Relaxed structures: Pnma GeSe(100) on P-3m1 PtS2(0001)

5 cells of GeSe(100) on 8 of PtS2(0001), with [011] along [1-100]; the film is strained by +3.9% and −2.5% in the plane and −0.3% along its normal. The learned potential PET-MAD placed the film on the substrate, for up to three pairs of terminations. DFT then relaxed up to 6 Å on each side of the interface, with the rest of the substrate held and the rest of the film rigid, and the same atoms of each slab alone.

The interface (50 Ge, 40 Pt, 80 S and 50 Se atoms), relaxed in r2SCAN+rVV10:
220
Lattice="0 6.1594 0 -14.2245 0 0 0 0 64" pbc="T T F"
S -12.45 1.02 6.746
S -8.894 1.02 6.746
S -5.338 1.02 6.746
S -1.782 1.02 6.746
S -10.672 4.1 6.746
S -7.116 4.1 6.746
S -3.56 4.1 6.746
S -0.004 4.1 6.746
Pt -12.451 3.072 7.983
Pt -8.894 3.072 7.983
Pt -5.338 3.072 7.983
Pt -1.782 3.072 7.983
Pt -10.672 6.152 7.983
Pt -7.116 6.152 7.983
Pt -3.56 6.152 7.983
Pt -0.004 6.152 7.983
S -10.672 2.048 9.196
S -7.116 2.048 9.196
S -3.56 2.048 9.196
S -0.004 2.048 9.196
S -12.451 5.128 9.196
S -8.895 5.128 9.196
S -5.338 5.128 9.196
S -1.782 5.128 9.196
S -12.446 1.027 11.829
S -8.89 1.027 11.829
S -5.334 1.027 11.829
S -1.778 1.027 11.829
S -10.668 4.106 11.829
S -7.112 4.106 11.829
S -3.556 4.106 11.829
S 0 4.106 11.829
Pt -10.668 0 13.055
Pt -7.112 0 13.055
Pt -3.556 0 13.055
Pt 0 0 13.055
Pt -12.446 3.08 13.055
Pt -8.89 3.08 13.055
Pt -5.334 3.08 13.055
Pt -1.778 3.08 13.055
S -10.668 2.053 14.28
S -7.112 2.053 14.28
S -3.556 2.053 14.28
S 0 2.053 14.28
S -12.446 5.133 14.28
S -8.89 5.133 14.28
S -5.334 5.133 14.28
S -1.778 5.133 14.28
S -12.446 1.027 16.923
S -8.89 1.027 16.923
S -5.334 1.027 16.923
S -1.778 1.027 16.923
S -10.668 4.106 16.923
S -7.112 4.106 16.923
S -3.556 4.106 16.923
S 0 4.106 16.923
Pt -10.668 0 18.148
Pt -7.112 0 18.148
Pt -3.556 0 18.148
Pt 0 0 18.148
Pt -12.446 3.08 18.148
Pt -8.89 3.08 18.148
Pt -5.334 3.08 18.148
Pt -1.778 3.08 18.148
S -10.668 2.053 19.373
S -7.112 2.053 19.373
S -3.556 2.053 19.373
S 0 2.053 19.373
S -12.446 5.133 19.373
S -8.89 5.133 19.373
S -5.334 5.133 19.373
S -1.778 5.133 19.373
S -12.446 1.027 22.016
S -8.89 1.027 22.016
S -5.334 1.027 22.016
S -1.778 1.027 22.016
S -10.668 4.106 22.016
S -7.112 4.106 22.016
S -3.556 4.106 22.016
S 0 4.106 22.016
Pt -10.668 0 23.241
Pt -7.112 0 23.241
Pt -3.556 0 23.241
Pt 0 0 23.241
Pt -12.446 3.08 23.241
Pt -8.89 3.08 23.241
Pt -5.334 3.08 23.241
Pt -1.778 3.08 23.241
S -10.668 2.053 24.467
S -7.112 2.053 24.467
S -3.556 2.053 24.467
S 0 2.053 24.467
S -12.446 5.133 24.467
S -8.89 5.133 24.467
S -5.334 5.133 24.467
S -1.778 5.133 24.467
S -8.892 1.036 27.104
S -5.321 1.022 27.112
S -1.782 1.037 27.149
S -12.46 1.054 27.145
S -10.679 4.125 27.128
S -7.108 4.111 27.097
S -3.547 4.121 27.131
S -0.013 4.128 27.154
Pt -10.667 0.017 28.339
Pt -7.114 0.005 28.316
Pt -8.886 3.092 28.318
Pt -5.334 3.08 28.321
Pt -3.556 0.007 28.36
Pt -0.007 0.022 28.373
Pt -12.453 3.104 28.363
Pt -1.782 3.093 28.366
S -10.653 2.075 29.567
S -7.108 2.054 29.551
S -3.572 2.063 29.592
S -0.009 2.079 29.608
S -8.888 5.141 29.561
S -5.351 5.122 29.559
S -1.782 5.144 29.61
S -12.44 5.163 29.595
Ge -1.984 0.953 32.602
Ge -4.861 3.457 32.63
Ge -13.384 4.607 32.62
Ge -10.56 2.131 32.74
Ge -7.657 5.914 32.67
Se -2.32 3.495 32.825
Se -10.85 4.687 32.841
Se -13.67 0.984 32.867
Se -8.029 2.282 32.906
Se -5.126 6.018 32.892
Se -2.295 0.417 35.077
Se -5.152 2.918 35.103
Se -13.697 4.068 35.103
Se -8.012 5.354 35.124
Se -10.863 1.616 35.208
Ge -1.997 4.025 35.314
Ge -10.536 5.225 35.342
Ge -4.82 0.374 35.363
Ge -13.392 1.527 35.37
Ge -7.676 2.818 35.376
Ge -6.951 0.678 38.092
Ge -1.261 1.91 38.092
Ge -9.796 3.142 38.092
Ge -4.106 4.374 38.092
Ge -12.641 5.606 38.092
Se -9.462 0.597 38.377
Se -3.772 1.829 38.377
Se -12.307 3.061 38.377
Se -6.617 4.293 38.377
Se -0.927 5.524 38.377
Se -6.618 1.213 40.58
Se -0.928 2.445 40.58
Se -9.463 3.677 40.58
Se -3.773 4.908 40.58
Se -12.307 6.14 40.58
Ge -9.797 0.062 40.866
Ge -4.108 1.294 40.866
Ge -12.642 2.526 40.866
Ge -6.953 3.758 40.866
Ge -1.263 4.99 40.866
Ge -2.021 0.957 43.532
Ge -10.556 2.188 43.532
Ge -4.866 3.42 43.532
Ge -13.401 4.652 43.532
Ge -7.711 5.884 43.532
Se -13.735 1.04 43.811
Se -8.046 2.272 43.811
Se -2.356 3.504 43.811
Se -10.89 4.736 43.811
Se -5.201 5.968 43.811
Se -2.352 0.421 46.018
Se -10.886 1.653 46.018
Se -5.197 2.885 46.018
Se -13.731 4.117 46.018
Se -8.041 5.348 46.018
Ge -4.862 0.337 46.298
Ge -13.396 1.569 46.298
Ge -7.707 2.801 46.298
Ge -2.017 4.032 46.298
Ge -10.552 5.264 46.298
Ge -6.951 0.678 48.962
Ge -1.261 1.91 48.962
Ge -9.796 3.142 48.962
Ge -4.106 4.374 48.962
Ge -12.641 5.606 48.962
Se -9.462 0.597 49.247
Se -3.772 1.829 49.247
Se -12.307 3.061 49.247
Se -6.617 4.293 49.247
Se -0.927 5.524 49.247
Se -6.618 1.213 51.45
Se -0.928 2.445 51.45
Se -9.463 3.677 51.45
Se -3.773 4.908 51.45
Se -12.307 6.14 51.45
Ge -9.797 0.062 51.735
Ge -4.108 1.294 51.735
Ge -12.642 2.526 51.735
Ge -6.953 3.758 51.735
Ge -1.263 4.99 51.735
Ge -1.957 0.913 54.522
Ge -10.492 2.145 54.522
Ge -4.802 3.377 54.522
Ge -13.337 4.609 54.522
Ge -7.647 5.841 54.522
Se -13.664 1.002 54.755
Se -7.974 2.233 54.755
Se -2.284 3.465 54.755
Se -10.819 4.697 54.755
Se -5.129 5.929 54.755
Se -2.287 0.367 56.986
Se -10.821 1.599 56.986
Se -5.131 2.83 56.986
Se -13.666 4.062 56.986
Se -7.976 5.294 56.986
Ge -4.814 0.291 57.219
Ge -13.349 1.523 57.219
Ge -7.659 2.755 57.219
Ge -1.97 3.986 57.219
Ge -10.504 5.218 57.219

The strained slab of Pnma GeSe(100) alone (50 Ge and 50 Se atoms), relaxed in r2SCAN+rVV10:
100
Lattice="0 6.1594 0 -14.2245 0 0 0 0 38.4" pbc="T T F"
Ge -2.048 0.929 6.927
Ge -10.583 2.16 6.926
Ge -4.892 3.393 6.927
Ge -13.427 4.624 6.926
Ge -7.738 5.857 6.926
Se -13.744 1.005 7.144
Se -8.054 2.237 7.143
Se -2.364 3.469 7.144
Se -10.898 4.7 7.143
Se -5.209 5.933 7.144
Se -2.356 0.401 9.386
Se -10.891 1.632 9.385
Se -5.201 2.864 9.386
Se -13.736 4.096 9.385
Se -8.046 5.328 9.385
Ge -4.881 0.317 9.622
Ge -13.415 1.549 9.622
Ge -7.726 2.781 9.621
Ge -2.036 4.013 9.622
Ge -10.571 5.245 9.621
Ge -7.027 0.698 12.376
Ge -1.337 1.93 12.376
Ge -9.872 3.162 12.376
Ge -4.182 4.394 12.376
Ge -12.717 5.625 12.376
Se -9.538 0.617 12.662
Se -3.848 1.849 12.662
Se -12.383 3.08 12.662
Se -6.693 4.312 12.662
Se -1.003 5.544 12.662
Se -12.384 0.001 14.865
Se -6.694 1.233 14.865
Se -1.004 2.465 14.865
Se -9.539 3.696 14.865
Se -3.849 4.928 14.865
Ge -9.873 0.082 15.15
Ge -4.184 1.314 15.15
Ge -12.718 2.546 15.15
Ge -7.029 3.778 15.15
Ge -1.339 5.01 15.15
Ge -2.097 0.976 17.816
Ge -10.632 2.208 17.816
Ge -4.942 3.44 17.816
Ge -13.476 4.672 17.816
Ge -7.787 5.904 17.816
Se -13.811 1.06 18.095
Se -8.121 2.292 18.095
Se -2.432 3.524 18.095
Se -10.966 4.756 18.095
Se -5.277 5.988 18.095
Se -2.428 0.441 20.303
Se -10.962 1.673 20.303
Se -5.273 2.905 20.303
Se -13.807 4.136 20.303
Se -8.117 5.368 20.303
Ge -4.938 0.357 20.583
Ge -13.472 1.589 20.583
Ge -7.783 2.82 20.583
Ge -2.093 4.052 20.583
Ge -10.628 5.284 20.583
Ge -7.027 0.698 23.246
Ge -1.337 1.93 23.246
Ge -9.872 3.162 23.246
Ge -4.182 4.394 23.246
Ge -12.717 5.625 23.246
Se -9.538 0.617 23.532
Se -3.848 1.849 23.532
Se -12.383 3.08 23.532
Se -6.693 4.312 23.532
Se -1.003 5.544 23.532
Se -12.384 0.001 25.734
Se -6.694 1.233 25.734
Se -1.004 2.465 25.734
Se -9.539 3.696 25.734
Se -3.849 4.928 25.734
Ge -9.873 0.082 26.02
Ge -4.184 1.314 26.02
Ge -12.718 2.546 26.02
Ge -7.029 3.778 26.02
Ge -1.339 5.01 26.02
Ge -2.033 0.933 28.806
Ge -10.568 2.165 28.806
Ge -4.878 3.397 28.806
Ge -13.413 4.629 28.806
Ge -7.723 5.861 28.806
Se -13.74 1.021 29.039
Se -8.05 2.253 29.039
Se -2.36 3.485 29.039
Se -10.895 4.717 29.039
Se -5.205 5.949 29.039
Se -2.363 0.387 31.27
Se -10.897 1.619 31.27
Se -5.207 2.85 31.27
Se -13.742 4.082 31.27
Se -8.052 5.314 31.27
Ge -4.89 0.311 31.504
Ge -13.425 1.543 31.504
Ge -7.735 2.774 31.504
Ge -2.046 4.006 31.504
Ge -10.58 5.238 31.504
